Relaxed surfaces of IrV3O9 (C2/c)

Miller indices refer to the conventional cell with roughly a = 14.4 Å, b = 7.1 Å, c = 10.3 Å, beta = 126.2°. A slab's termination, or an adsorbate's site, needn't be the most stable one. Unless it was free, the lattice is the bulk crystal's, which may come from another functional.

A (221) slab (10 Ir, 90 O and 30 V atoms), relaxed in r2SCAN+U with the first 88 atoms held:
130
Lattice="7.8524 0 0 -0.3788 19.9232 0 0 0 31.5712" pbc="T T F"
O 4.639 10.833 11.636
O 6.505 15.817 11.641
O 5.378 18.365 11.695
O 3.702 15.696 11.948
O 7.391 7.691 11.956
Ir 7.202 17.652 11.956
O 2.849 19.609 11.964
O 1.174 16.94 12.217
O 2.291 4.548 12.276
O 0.047 19.488 12.271
O 5.652 1.1 12.437
O 7.055 12.079 12.386
V 2.031 15.524 12.467
O 2.293 9.705 12.579
V 3.855 5.014 12.656
V 1.833 0.213 12.91
O 1.75 1.882 13.008
Ir 0.82 3.613 13.232
O 4.746 3.613 13.232
O 7.743 5.345 13.457
V 7.66 7.014 13.555
V 5.638 2.213 13.809
O 6.822 17.445 13.886
O 3.841 6.127 14.028
V 7.083 11.626 13.998
O 2.059 15.071 14.079
O 7.202 2.678 14.189
O 1.215 7.662 14.194
O 0.088 10.21 14.248
O 6.265 7.541 14.501
Ir 1.912 9.498 14.509
O 5.412 11.454 14.517
O 1.723 19.459 14.509
O 3.736 8.785 14.77
O 2.609 11.333 14.824
O 4.475 16.317 14.829
O 1.765 3.924 14.939
V 4.593 7.369 15.02
O -0.017 12.868 14.99
O 4.855 1.55 15.132
V 6.039 16.782 15.209
V 4.016 11.981 15.463
O 3.934 13.65 15.562
Ir 3.004 15.382 15.786
O 6.93 15.382 15.786
O 2.074 17.113 16.01
V 1.992 18.783 16.109
O 1.532 9.29 16.439
V -0.031 13.981 16.362
V 1.794 3.471 16.551
O 4.622 6.916 16.632
O 6.025 17.895 16.581
O 1.533 14.447 16.743
O 3.399 19.431 16.747
O 2.651 2.055 16.801
Ir 4.475 1.343 17.062
O 0.122 3.299 17.07
O 4.285 11.304 17.062
O 0.596 19.31 17.054
O 6.299 0.63 17.323
O 5.172 3.178 17.377
O 7.038 8.162 17.382
O 2.546 4.713 17.543
O 3.949 15.692 17.493
V 6.777 19.137 17.573
O 7.039 13.318 17.685
V 0.749 8.628 17.762
V 6.579 3.826 18.016
O 6.497 5.495 18.115
O 1.641 7.227 18.339
Ir 5.567 7.227 18.339
O 4.637 8.958 18.563
V 4.555 10.628 18.662
V 2.532 5.826 18.915
O 4.094 1.136 18.992
O 0.735 9.74 19.134
V 3.978 15.24 19.104
O 6.806 18.684 19.185
O 4.096 6.292 19.296
O 5.962 11.276 19.3
O 4.835 13.823 19.354
O 6.848 3.149 19.615
O 3.159 11.155 19.608
Ir 6.659 13.111 19.615
O 2.306 15.067 19.623
O 1.748 0.007 19.935
O 0.63 12.399 19.877
O 7.356 14.946 19.931
O 2.637 8.188 7.316
V 2.305 7.863 8.851
O 1.933 13.873 8.947
O 2.76 6.355 9.169
O 0.513 8.055 9.225
O 4.896 15.911 9.468
O 5.714 8.018 9.747
O 7.467 12.751 9.693
O 5.011 0.327 9.86
O 3.104 9.148 9.995
V 1.253 13.142 10.16
V 7.108 8.47 10.323
O 7.118 10.215 10.578
O 2.182 11.696 10.605
O 5.092 13.421 10.664
Ir 6.127 11.84 10.751
V 5.082 15.215 10.87
V 3.067 10.306 11.211
O 4.575 5.669 11.412
V 4.531 19.802 11.371
O 1.271 14.227 11.601
O 4.76 16.516 19.991
V 1.478 10.966 20.187
V 3.305 0.503 20.324
O 1.843 5.11 20.297
V 0.893 15.696 20.42
O 0.809 17.346 20.686
Ir -0.177 19.024 20.85
O 3.812 19.042 20.933
O 7.277 0.867 21.193
V 7.07 2.539 21.252
V 4.746 17.614 21.423
O 3.253 1.662 21.604
O 1.384 10.526 21.711
O 0.54 3.404 21.857
O 6.332 18.075 21.932
Ir 2.122 4.412 22.055
O 5.691 2.943 22.251
O 4.018 16.869 22.618
V 4.014 2.759 22.847
O 3.418 4.438 23.323
O 3.934 1.954 24.196

A (100) slab (4 Ir, 36 O and 12 V atoms), relaxed in r2SCAN+U with the first 22 atoms held:
52
Lattice="6.9841 0 0 0 10.05 0 0 0 25.9413" pbc="T T F"
O 5.777 0.469 10.961
O 1.207 5.494 10.961
O 0.757 2.382 11.29
O 6.227 7.407 11.29
V 2.792 4.947 11.517
V 4.192 9.972 11.517
O 3.219 1.208 11.968
O 3.765 6.233 11.968
O 2.616 3.842 12.765
O 4.368 8.867 12.765
Ir 1.746 2.067 12.971
Ir 5.238 7.092 12.971
O 0.876 0.291 13.176
O 6.108 5.316 13.176
O 0.273 2.925 13.973
O 6.711 7.95 13.973
V 6.284 4.211 14.424
V 0.7 9.236 14.424
O 2.735 1.751 14.652
O 4.249 6.776 14.652
O 4.7 3.664 14.98
O 2.285 8.689 14.98
O 4.659 4.563 7.365
O 2.572 9.493 7.486
Ir 2.412 1.249 8.059
O 3.532 2.548 8.115
O 3.473 7.155 8.368
V 4.838 4.035 8.831
V 2.559 8.348 8.833
O 6.033 2.682 9.103
O 0.913 7.62 9.134
O 0.994 0.623 9.18
O 5.937 5.4 9.436
V 6.871 1.557 10.126
O 3.555 4.25 10.109
V 0.05 6.498 10.15
O 3.368 9.069 10.265
O 6.86 0.089 15.676
V 3.542 2.66 15.792
O 0.063 4.908 15.832
V 3.378 7.601 15.815
O 2.445 3.758 16.505
O 4.405 1.538 16.808
O 2.541 6.476 16.838
O 4.486 8.535 16.762
V 6.051 0.81 17.109
V 1.346 5.123 17.11
O 6.965 2.003 17.573
O 0.04 6.611 17.826
Ir 5.904 7.909 17.882
O 6.064 9.715 18.455
O 1.167 4.595 18.577

A (31-2) slab (6 Ir, 54 O and 18 V atoms), relaxed in r2SCAN+U with the first 31 atoms held:
78
Lattice="8.9212 0 0 -3.212 12.2024 0 0 0 25.579" pbc="T T F"
O 7.207 0.383 10.949
O 7.686 3.392 10.946
O 3.39 1.594 10.961
Ir 3.693 7.09 10.955
O -0.301 10.788 10.964
O 5.08 6.011 11.884
O 4.325 8.698 11.918
O 1.257 3.009 12.205
O 0.195 8.309 12.218
O -0.053 5.492 12.344
V 2.778 2.349 12.436
O 2.443 6.719 12.439
V -0.433 9.949 12.408
V 7.033 0.445 12.698
Ir -0.529 3.627 12.789
O 3.932 3.627 12.789
O -2.135 9.728 12.789
V 0.83 6.809 12.881
O 5.421 0.535 13.14
V 5.085 4.905 13.143
O 7.916 1.762 13.235
V 5.085 9.508 13.171
O 6.607 4.245 13.374
O 4.456 11.147 13.361
O 2.784 1.243 13.694
O 0.326 10.759 13.661
Ir 4.171 0.164 14.624
O 0.177 3.862 14.633
O 4.473 5.66 14.618
O 0.656 6.871 14.63
O 4.952 8.668 14.615
O 2.51 5.623 7.543
O 6.619 7.746 7.457
O 7.761 0.167 7.762
Ir 6.713 1.612 8.124
O 7.322 3.322 8.071
O 4.991 1.204 8.573
O 2.798 2.942 8.551
O 2.504 0.117 8.723
O 0.649 9.775 8.662
V 2.326 4.702 8.822
V 2.182 9.142 8.876
V 6.396 7.432 9.003
V 3.382 1.449 9.208
O 0.563 4.638 9.235
O 3.338 10.427 9.206
O 4.691 7.576 9.3
Ir -1.113 10.42 9.267
V -1.081 4.277 9.525
O 6.926 5.719 9.493
V 4.491 11.719 9.465
O -2.91 11.065 9.677
O -1.632 8.638 9.875
O 3.105 5.407 10.136
O 2.185 7.99 10.065
O 4.735 1.845 15.405
O -2.747 10.758 15.621
O 2.364 11.362 15.561
O -1.388 8.491 15.772
O 0.653 1.344 16.082
V -0.052 2.991 16.124
V 0.088 7.698 16.13
O -0.146 11.875 16.138
Ir 5.735 8.982 16.308
V 4.345 5.838 16.42
O 7.133 2.834 16.488
V -1.877 11.981 16.522
O 2.856 6.309 16.708
O 1.264 9.056 16.691
V 5.418 2.601 16.807
V 2.434 10.27 16.819
O 5.421 7.12 16.888
O 3.96 9.6 16.911
O 4.695 4.23 17.1
O 0.673 3.824 17.247
O -0.175 6.708 17.312
O 5.262 1.575 18.015
O -2.06 11.568 18.054

A (011) slab (8 Ir, 72 O and 24 V atoms), relaxed in r2SCAN+U with the first 44 atoms held:
104
Lattice="12.2385 0 0 5.4505 12.3201 0 0 0 28" pbc="T T F"
O 12.106 3.464 11.624
O 4.746 4.195 11.632
O 9.414 2.961 11.98
O 7.16 10.184 12.046
V 5.925 0.44 12.244
O 12.182 11.311 12.483
O 11.305 0.914 12.554
O 5.468 6.708 12.578
O 6.992 1.768 12.675
O 9.718 7.928 12.675
O 2.68 2.623 12.797
O 13.967 9.148 12.773
O 7.254 4.545 12.868
V 8.06 3.096 13.106
O 12.276 5.673 13.305
O 4.571 0.575 13.371
O 1.879 0.072 13.727
O 14.689 11.661 13.719
O 5.07 10.764 13.803
V 16.3 12.102 13.832
V 3.036 1.274 13.868
Ir 7.024 10.459 14
Ir 13.144 10.459 14
V 5.562 7.325 14.132
V 9.987 8.816 14.168
O 8.979 10.155 14.197
O 6.719 8.527 14.273
O 11.598 9.258 14.281
O 4.027 8.023 14.629
O 8.561 2.926 14.695
V 12.777 5.502 14.894
O 13.583 4.053 15.132
O 5.918 5.976 15.203
O 12.32 11.77 15.227
O 11.119 0.67 15.325
O 13.844 6.83 15.325
O 3.13 1.89 15.422
O 9.532 7.685 15.446
O 14.105 9.608 15.517
V 14.912 8.158 15.756
O 11.423 5.637 16.02
O 6.889 10.735 15.954
O 3.852 4.403 16.368
O 8.731 5.134 16.376
O 8.983 8.14 7.224
O 14.31 10.752 7.603
O 9.815 10.572 8.051
O 4.111 7.984 8.353
V 9.139 9.03 8.514
O 12.166 11.86 8.872
V 13.798 11.167 9.031
O 0.975 1.049 9.245
O 7.562 9.405 9.23
V 2.66 1.074 9.333
Ir 10.34 11.917 9.312
Ir 11.376 0.478 9.608
O 10.779 2.286 9.637
O 5.349 6.016 9.733
V 4.438 7.491 9.814
O 9.927 8.074 9.842
O 5.465 11.105 9.809
O 15.067 12.135 9.828
O 3.096 2.632 10.008
O 13.605 9.669 10.034
O 8.551 12 10.186
V 6.497 9.954 10.505
O 5.391 0.856 10.698
O 5.427 8.631 10.75
O 15.217 7.482 10.862
O 7.847 6.56 11.028
O 12.547 7.331 11.139
O 10.429 5.665 11.211
V 9.452 7.051 11.177
V 13.82 8.447 11.232
V 10.945 2.284 11.393
O 14.297 4.934 11.395
Ir 6.236 5.448 11.374
Ir 12.364 5.396 11.437
V 3.157 3.674 11.464
V 5.463 4.842 16.444
O 6.499 3.552 16.54
Ir 2.378 3.123 16.647
Ir 8.438 3.147 16.57
V 9.896 6.357 16.599
V 11.402 1.526 16.848
O 10.336 2.881 16.834
V 6.9 0.046 16.873
O 13.007 2.089 16.956
O 8.136 1.351 17.094
O 15.452 8.001 17.241
O 5.299 0.724 17.263
V 7.323 10.445 17.603
O 8.138 9.087 17.717
O 12.729 11.21 17.868
O 11.056 0.491 18.11
O 10.043 6.774 18.112
O 8.295 11.861 18.142
O 3.212 2.471 18.235
V 3.966 0.854 18.441
O 5.862 10.355 18.558
V 16.857 11.41 19.367
O 15.507 10.608 19.706
O 4.511 0.816 19.915
O 17.417 12.058 20.728

A (011) slab (8 Ir, 72 O and 24 V atoms), relaxed in r2SCAN+U with the first 44 atoms held:
104
Lattice="12.2385 0 0 5.4505 12.3201 0 0 0 28" pbc="T T F"
O 12.106 3.464 11.624
O 4.746 4.195 11.632
O 9.414 2.961 11.98
O 7.16 10.184 12.046
V 5.925 0.44 12.244
O 12.182 11.311 12.483
O 11.305 0.914 12.554
O 5.468 6.708 12.578
O 6.992 1.768 12.675
O 9.718 7.928 12.675
O 2.68 2.623 12.797
O 13.967 9.148 12.773
O 7.254 4.545 12.868
V 8.06 3.096 13.106
O 12.276 5.673 13.305
O 4.571 0.575 13.371
O 1.879 0.072 13.727
O 14.689 11.661 13.719
O 5.07 10.764 13.803
V 16.3 12.102 13.832
V 3.036 1.274 13.868
Ir 7.024 10.459 14
Ir 13.144 10.459 14
V 5.562 7.325 14.132
V 9.987 8.816 14.168
O 8.979 10.155 14.197
O 6.719 8.527 14.273
O 11.598 9.258 14.281
O 4.027 8.023 14.629
O 8.561 2.926 14.695
V 12.777 5.502 14.894
O 13.583 4.053 15.132
O 5.918 5.976 15.203
O 12.32 11.77 15.227
O 11.119 0.67 15.325
O 13.844 6.83 15.325
O 3.13 1.89 15.422
O 9.532 7.685 15.446
O 14.105 9.608 15.517
V 14.912 8.158 15.756
O 11.423 5.637 16.02
O 6.889 10.735 15.954
O 3.852 4.403 16.368
O 8.731 5.134 16.376
O 8.976 8.136 7.223
O 14.315 10.769 7.609
O 9.816 10.57 8.034
O 4.108 7.976 8.349
V 9.138 9.031 8.509
O 12.157 11.846 8.876
V 13.801 11.178 9.038
O 0.975 1.053 9.239
O 7.564 9.414 9.226
V 2.662 1.073 9.329
Ir 10.327 11.909 9.308
Ir 11.386 0.479 9.604
O 10.764 2.285 9.639
O 5.348 6.009 9.731
V 4.439 7.487 9.81
O 9.925 8.077 9.841
O 5.455 11.101 9.821
O 15.061 12.149 9.836
O 3.096 2.631 10.01
O 13.615 9.671 10.033
O 8.544 11.995 10.184
V 6.497 9.954 10.503
O 5.389 0.841 10.698
O 5.438 8.622 10.741
O 15.222 7.484 10.864
O 7.846 6.559 11.027
O 12.552 7.332 11.132
O 10.431 5.668 11.209
V 9.452 7.052 11.175
V 13.824 8.449 11.23
V 10.945 2.283 11.387
O 14.297 4.934 11.395
Ir 6.235 5.447 11.374
Ir 12.364 5.398 11.436
V 3.156 3.674 11.463
V 5.464 4.841 16.444
O 6.506 3.555 16.548
Ir 2.379 3.115 16.648
Ir 8.447 3.157 16.565
V 9.897 6.359 16.6
V 11.399 1.545 16.838
O 10.349 2.91 16.812
V 6.931 0.061 16.872
O 13.005 2.09 16.935
O 8.185 1.343 17.062
O 15.445 8.002 17.244
O 5.368 0.801 17.282
V 7.388 10.393 17.579
O 8.01 8.932 17.656
O 12.752 11.226 17.875
O 8.551 11.677 18.029
O 11.059 0.554 18.143
O 10.056 6.772 18.112
O 3.204 2.415 18.213
V 4.001 0.813 18.429
O 6.013 10.526 18.66
V 5.31 11.99 19.483
O 1.045 0.691 19.894
O 4.534 0.775 19.905
O 16.681 11.639 20.785

A (100) slab (4 Ir, 36 O and 12 V atoms), relaxed in r2SCAN+U with the first 22 atoms held:
52
Lattice="6.9841 0 0 0 10.05 0 0 0 25.9413" pbc="T T F"
O 5.777 0.469 9.705
O 1.207 5.494 9.705
O 0.757 2.382 10.034
O 6.227 7.407 10.034
V 2.792 4.947 10.261
V 4.192 9.972 10.261
O 3.219 1.208 10.712
O 3.765 6.233 10.712
O 2.616 3.842 11.509
O 4.368 8.867 11.509
Ir 1.746 2.067 11.714
Ir 5.238 7.092 11.714
O 0.876 0.291 11.92
O 6.108 5.316 11.92
O 0.273 2.925 12.717
O 6.711 7.95 12.717
V 6.284 4.211 13.168
V 0.7 9.236 13.168
O 2.735 1.751 13.395
O 4.249 6.776 13.395
O 4.7 3.664 13.724
O 2.285 8.689 13.724
O 4.658 4.571 6.11
O 2.583 9.495 6.233
Ir 2.417 1.248 6.807
O 3.545 2.541 6.854
O 3.473 7.152 7.119
V 4.832 4.033 7.573
V 2.559 8.347 7.578
O 6.032 2.675 7.846
O 1.002 0.62 7.929
O 0.912 7.622 7.884
O 5.942 5.383 8.189
V 6.871 1.556 8.869
O 3.55 4.248 8.852
V 0.047 6.495 8.894
O 3.363 9.067 9.012
O 6.862 0.089 14.421
V 3.543 2.658 14.536
O 0.067 4.905 14.575
V 3.377 7.599 14.558
O 2.441 3.745 15.256
O 4.483 8.527 15.511
O 4.407 1.544 15.56
O 2.541 6.472 15.582
V 6.056 0.816 15.852
V 1.349 5.119 15.854
O 6.97 2.011 16.315
O 0.038 6.612 16.567
Ir 5.909 7.915 16.625
O 6.062 9.723 17.198
O 1.166 4.598 17.323

A (100) slab with H added as an adsorbate (1 H, 4 Ir, 36 O and 12 V atoms, net moment 1 μB), relaxed in r2SCAN+U with the first 15 atoms held:
53
Lattice="6.9841 0 0 0 10.05 0 0 0 25.9413" pbc="T T F"
O 4.658 4.571 6.114
O 2.583 9.495 6.237
Ir 2.417 1.248 6.811
O 3.545 2.541 6.859
O 3.473 7.152 7.123
V 4.832 4.033 7.577
V 2.559 8.347 7.583
O 1.002 0.62 7.933
O 6.032 2.675 7.85
O 0.912 7.622 7.888
O 5.942 5.383 8.193
V 6.871 1.556 8.873
O 3.55 4.248 8.856
V 0.047 6.495 8.898
O 3.363 9.067 9.017
O 5.731 0.483 9.636
O 1.256 5.582 9.737
O 0.756 2.341 10.064
O 6.235 7.359 10.089
V 2.854 4.993 10.253
V 4.16 9.965 10.265
O 3.227 1.215 10.732
O 3.804 6.279 10.744
O 2.648 3.852 11.465
O 4.385 8.945 11.578
Ir 1.783 2.09 11.733
Ir 5.229 7.16 11.781
O 0.974 0.291 12.031
O 6.122 5.406 12.067
O 0.371 3.002 12.724
O 6.647 8.058 12.808
V 6.415 4.268 13.271
V 0.553 9.366 13.333
O 2.796 1.864 13.397
O 4.148 7 13.422
O 4.856 3.62 13.797
O 2.032 8.747 14.146
O 6.547 0.349 14.367
V 3.564 2.764 14.578
O 0.198 4.963 14.664
V 3.372 7.748 14.7
O 2.533 3.906 15.227
O 4.522 8.732 15.524
O 4.35 1.67 15.751
O 2.798 6.507 15.779
V 5.891 0.825 15.96
V 1.401 5.342 15.964
O 0.085 2.047 16.365
O 0.277 6.834 16.399
Ir 6.124 8.2 16.48
H 0.219 2.557 17.175
O 1.233 4.611 17.356
O 5.767 9.897 17.354

A (100) slab with H added as an adsorbate (1 H, 4 Ir, 36 O and 12 V atoms, net moment 1 μB), relaxed in r2SCAN+U with the first 15 atoms held:
53
Lattice="6.9841 0 0 0 10.05 0 0 0 25.9413" pbc="T T F"
O 4.658 4.571 6.114
O 2.583 9.495 6.237
Ir 2.417 1.248 6.811
O 3.545 2.541 6.859
O 3.473 7.152 7.123
V 4.832 4.033 7.577
V 2.559 8.347 7.583
O 1.002 0.62 7.933
O 6.032 2.675 7.85
O 0.912 7.622 7.888
O 5.942 5.383 8.193
V 6.871 1.556 8.873
O 3.55 4.248 8.856
V 0.047 6.495 8.898
O 3.363 9.067 9.017
O 5.729 0.49 9.646
O 1.262 5.588 9.737
O 0.767 2.349 10.048
O 6.239 7.36 10.092
V 2.856 4.99 10.256
V 4.157 9.964 10.269
O 3.219 1.205 10.746
O 3.819 6.264 10.751
O 2.641 3.847 11.465
O 4.384 8.937 11.577
Ir 1.767 2.088 11.73
Ir 5.239 7.157 11.787
O 0.928 0.307 12.029
O 6.149 5.419 12.098
O 0.34 2.985 12.708
O 6.644 8.062 12.823
V 6.393 4.246 13.279
V 0.557 9.37 13.334
O 2.743 1.838 13.416
O 4.168 6.988 13.426
O 4.797 3.609 13.725
O 2.056 8.717 14.096
O 6.632 0.292 14.465
V 3.557 2.746 14.563
O 0.152 4.846 14.719
V 3.378 7.746 14.687
O 2.524 3.883 15.253
O 4.496 8.814 15.484
O 4.358 1.666 15.699
O 2.777 6.518 15.758
V 5.767 0.608 16.028
V 1.429 5.297 15.957
O 0.227 6.795 16.32
Ir 5.962 8.017 16.528
O 6.821 1.469 16.814
O 1.309 4.72 17.41
O 5.226 9.598 17.567
H 5.765 9.775 18.347

A (100) slab with H added as an adsorbate (1 H, 4 Ir, 36 O and 12 V atoms, net moment 1 μB), relaxed in r2SCAN+U with the first 15 atoms held:
53
Lattice="6.9841 0 0 0 10.05 0 0 0 25.9413" pbc="T T F"
O 4.658 4.571 6.114
O 2.583 9.495 6.237
Ir 2.417 1.248 6.811
O 3.545 2.541 6.859
O 3.473 7.152 7.123
V 4.832 4.033 7.577
V 2.559 8.347 7.583
O 1.002 0.62 7.933
O 6.032 2.675 7.85
O 0.912 7.622 7.888
O 5.942 5.383 8.193
V 6.871 1.556 8.873
O 3.55 4.248 8.856
V 0.047 6.495 8.898
O 3.363 9.067 9.017
O 5.73 0.485 9.636
O 1.252 5.586 9.748
O 0.75 2.37 10.053
O 6.216 7.357 10.076
V 2.852 4.99 10.258
V 4.162 9.959 10.266
O 3.221 1.213 10.711
O 3.794 6.27 10.772
O 2.66 3.852 11.478
O 4.397 8.936 11.578
Ir 1.78 2.085 11.71
Ir 5.243 7.15 11.784
O 0.968 0.282 11.933
O 6.137 5.396 12.074
O 0.388 3.01 12.745
O 6.712 8.022 12.754
V 6.401 4.257 13.276
V 0.592 9.359 13.259
O 2.783 1.743 13.373
O 4.226 6.999 13.467
O 4.808 3.58 13.706
O 2.089 8.776 14.074
O 6.628 0.252 14.343
V 3.601 2.645 14.51
O 0.095 4.967 14.729
V 3.314 7.694 14.686
O 2.49 3.725 15.263
O 4.394 1.603 15.629
O 2.596 6.401 15.647
O 4.326 8.511 15.795
V 1.469 5.061 15.894
V 6.052 0.905 15.953
O 0.086 2.065 16.288
Ir 5.959 8.316 16.698
O 0.142 6.831 16.815
O 1.226 4.632 17.396
O 5.873 10.023 17.447
H 6.939 6.337 17.63

A (100) slab with H added as an adsorbate (1 H, 4 Ir, 36 O and 12 V atoms, net moment 1 μB), relaxed in r2SCAN+U with the first 15 atoms held:
53
Lattice="6.9841 0 0 0 10.05 0 0 0 25.9413" pbc="T T F"
O 4.658 4.571 6.114
O 2.583 9.495 6.237
Ir 2.417 1.248 6.811
O 3.545 2.541 6.859
O 3.473 7.152 7.123
V 4.832 4.033 7.577
V 2.559 8.347 7.583
O 1.002 0.62 7.933
O 6.032 2.675 7.85
O 0.912 7.622 7.888
O 5.942 5.383 8.193
V 6.871 1.556 8.873
O 3.55 4.248 8.856
V 0.047 6.495 8.898
O 3.363 9.067 9.017
O 5.715 0.499 9.639
O 1.257 5.594 9.751
O 0.747 2.343 10.067
O 6.208 7.365 10.062
V 2.855 4.993 10.259
V 4.156 9.957 10.277
O 3.194 1.18 10.76
O 3.794 6.277 10.781
O 2.646 3.836 11.455
O 4.426 8.933 11.583
Ir 1.758 2.092 11.746
Ir 5.265 7.141 11.779
O 6.127 5.372 12.039
O 0.893 0.346 12.118
O 0.352 3.001 12.756
O 6.752 7.971 12.751
V 6.385 4.268 13.282
V 0.636 9.269 13.329
O 2.751 1.83 13.413
O 4.334 6.998 13.502
O 4.801 3.629 13.784
O 2.155 8.644 14.022
V 3.533 2.748 14.571
O 0.151 4.991 14.66
V 3.454 7.71 14.731
O 6.702 9.983 14.652
O 2.456 3.861 15.272
O 4.277 1.646 15.679
O 4.429 8.759 15.682
O 2.878 6.437 15.758
V 1.457 5.302 15.904
V 5.931 0.953 15.977
O 0.415 7.01 16.173
O 6.882 2.178 16.267
Ir 6.14 8.206 16.464
O 1.182 4.823 17.367
O 5.962 9.968 17.359
H 5.544 7.393 17.635

A (100) slab with H added as an adsorbate (1 H, 4 Ir, 36 O and 12 V atoms, net moment 1 μB), relaxed in r2SCAN+U with the first 15 atoms held:
53
Lattice="6.9841 0 0 0 10.05 0 0 0 25.9413" pbc="T T F"
O 4.658 4.571 6.114
O 2.583 9.495 6.237
Ir 2.417 1.248 6.811
O 3.545 2.541 6.859
O 3.473 7.152 7.123
V 4.832 4.033 7.577
V 2.559 8.347 7.583
O 1.002 0.62 7.933
O 6.032 2.675 7.85
O 0.912 7.622 7.888
O 5.942 5.383 8.193
V 6.871 1.556 8.873
O 3.55 4.248 8.856
V 0.047 6.495 8.898
O 3.363 9.067 9.017
O 5.732 0.482 9.639
O 1.257 5.58 9.735
O 0.756 2.346 10.059
O 6.247 7.366 10.095
V 2.855 4.995 10.251
V 4.162 9.961 10.269
O 3.226 1.213 10.721
O 3.81 6.287 10.718
O 2.651 3.854 11.464
O 4.391 8.941 11.584
Ir 1.786 2.092 11.725
Ir 5.228 7.147 11.776
O 0.95 0.305 12.018
O 6.089 5.369 12.038
O 0.36 2.99 12.725
O 6.638 8.052 12.839
V 6.403 4.261 13.26
V 0.583 9.359 13.314
O 2.845 1.838 13.361
O 4.13 6.918 13.403
O 4.885 3.621 13.909
O 2.08 8.751 14.077
O 6.698 0.325 14.466
V 3.578 2.687 14.602
O 0.245 5.062 14.576
V 3.311 7.638 14.67
O 2.498 3.746 15.308
O 4.47 8.465 15.645
O 4.327 1.526 15.718
O 2.606 6.43 15.671
V 5.991 0.924 15.989
V 1.328 5.158 16
O 6.874 2.151 16.509
Ir 6.019 7.957 16.634
O 0.113 6.588 16.698
O 6.074 9.757 17.253
H 0.774 3.432 17.432
O 1.187 4.323 17.516

A (100) slab with H added as an adsorbate (1 H, 4 Ir, 36 O and 12 V atoms, net moment 1 μB), relaxed in r2SCAN+U with the first 15 atoms held:
53
Lattice="6.9841 0 0 0 10.05 0 0 0 25.9413" pbc="T T F"
O 4.658 4.571 6.114
O 2.583 9.495 6.237
Ir 2.417 1.248 6.811
O 3.545 2.541 6.859
O 3.473 7.152 7.123
V 4.832 4.033 7.577
V 2.559 8.347 7.583
O 1.002 0.62 7.933
O 6.032 2.675 7.85
O 0.912 7.622 7.888
O 5.942 5.383 8.193
V 6.871 1.556 8.873
O 3.55 4.248 8.856
V 0.047 6.495 8.898
O 3.363 9.067 9.017
O 5.723 0.486 9.633
O 1.255 5.584 9.737
O 0.755 2.324 10.071
O 6.235 7.373 10.079
V 2.85 4.99 10.254
V 4.161 9.959 10.275
O 3.806 6.277 10.734
O 3.232 1.211 10.751
O 2.617 3.852 11.462
O 4.415 8.932 11.581
Ir 1.775 2.078 11.747
Ir 5.246 7.137 11.768
O 1.013 0.267 12.049
O 6.13 5.363 11.998
O 0.304 2.938 12.719
O 6.691 8.008 12.809
V 6.36 4.234 13.218
V 0.602 9.322 13.34
O 2.839 1.865 13.381
O 4.205 6.942 13.422
O 4.827 3.735 13.885
O 2.103 8.702 14.157
O 6.661 0.224 14.448
O 0.282 5.016 14.533
V 3.559 2.726 14.632
V 3.376 7.627 14.693
O 2.48 3.707 15.376
O 4.416 1.601 15.717
O 2.683 6.322 15.654
O 4.496 8.385 15.751
V 6.017 0.884 16.033
V 1.177 5.434 15.954
O 0.07 2.025 16.427
O 0.187 6.767 16.439
Ir 6.098 8.27 16.715
H 1.048 3.498 17.219
O 0.995 4.458 17.397
O 5.861 9.945 17.514

A (100) slab with H added as an adsorbate (1 H, 4 Ir, 36 O and 12 V atoms, net moment 1 μB), relaxed in r2SCAN+U with the first 15 atoms held:
53
Lattice="6.9841 0 0 0 10.05 0 0 0 25.9413" pbc="T T F"
O 4.658 4.571 6.114
O 2.583 9.495 6.237
Ir 2.417 1.248 6.811
O 3.545 2.541 6.859
O 3.473 7.152 7.123
V 4.832 4.033 7.577
V 2.559 8.347 7.583
O 1.002 0.62 7.933
O 6.032 2.675 7.85
O 0.912 7.622 7.888
O 5.942 5.383 8.193
V 6.871 1.556 8.873
O 3.55 4.248 8.856
V 0.047 6.495 8.898
O 3.363 9.067 9.017
O 5.733 0.481 9.641
O 1.26 5.584 9.735
O 0.756 2.347 10.057
O 6.246 7.364 10.094
V 2.857 4.994 10.253
V 4.163 9.961 10.268
O 3.228 1.214 10.72
O 3.816 6.28 10.728
O 2.645 3.851 11.462
O 4.388 8.94 11.583
Ir 1.784 2.088 11.723
Ir 5.232 7.152 11.781
O 0.957 0.298 12.017
O 6.102 5.38 12.056
O 0.354 2.982 12.721
O 6.634 8.066 12.842
V 6.4 4.252 13.265
V 0.585 9.365 13.32
O 2.836 1.825 13.36
O 4.139 6.932 13.411
O 4.871 3.615 13.891
O 2.072 8.744 14.095
O 6.693 0.366 14.444
V 3.57 2.682 14.597
O 0.231 5.022 14.603
V 3.306 7.63 14.682
O 2.493 3.733 15.305
O 2.619 6.393 15.649
O 4.325 1.53 15.716
O 4.44 8.444 15.698
V 6.008 0.97 15.968
V 1.322 5.149 16.02
O 6.88 2.203 16.492
Ir 6.078 7.977 16.543
O 0.173 6.599 16.696
O 6.142 9.766 17.185
H 0.823 3.43 17.474
O 1.243 4.316 17.543

A (100) slab (4 Ir, 36 O and 12 V atoms), relaxed in r2SCAN+U with the first 15 atoms held:
52
Lattice="6.9841 0 0 0 10.05 0 0 0 25.9413" pbc="T T F"
O 4.658 4.571 6.114
O 2.583 9.495 6.237
Ir 2.417 1.248 6.811
O 3.545 2.541 6.859
O 3.473 7.152 7.123
V 4.832 4.033 7.577
V 2.559 8.347 7.583
O 1.002 0.62 7.933
O 6.032 2.675 7.85
O 0.912 7.622 7.888
O 5.942 5.383 8.193
V 6.871 1.556 8.873
O 3.55 4.248 8.856
V 0.047 6.495 8.898
O 3.363 9.067 9.017
O 5.735 0.484 9.644
O 1.255 5.583 9.74
O 0.769 2.364 10.037
O 6.229 7.35 10.092
V 2.854 4.991 10.257
V 4.165 9.959 10.268
O 3.232 1.212 10.726
O 3.797 6.278 10.757
O 2.653 3.851 11.471
O 4.401 8.938 11.579
Ir 1.778 2.088 11.709
Ir 5.235 7.144 11.789
O 0.958 0.287 11.946
O 6.089 5.376 12.086
O 0.369 2.997 12.717
O 6.694 8.022 12.788
V 6.392 4.237 13.285
V 0.602 9.353 13.261
O 2.739 1.802 13.394
O 4.187 6.977 13.452
O 4.836 3.522 13.781
O 2.103 8.771 14.062
O 6.653 0.28 14.358
V 3.549 2.677 14.562
O 0.135 4.937 14.693
V 3.357 7.724 14.695
O 2.505 3.841 15.245
O 4.507 8.635 15.611
O 4.252 1.541 15.682
O 2.651 6.518 15.735
V 5.944 0.902 15.89
V 1.442 5.188 15.947
O 6.823 2.142 16.304
O 0.096 6.667 16.615
Ir 5.971 7.975 16.668
O 6.128 9.793 17.209
O 1.29 4.639 17.406
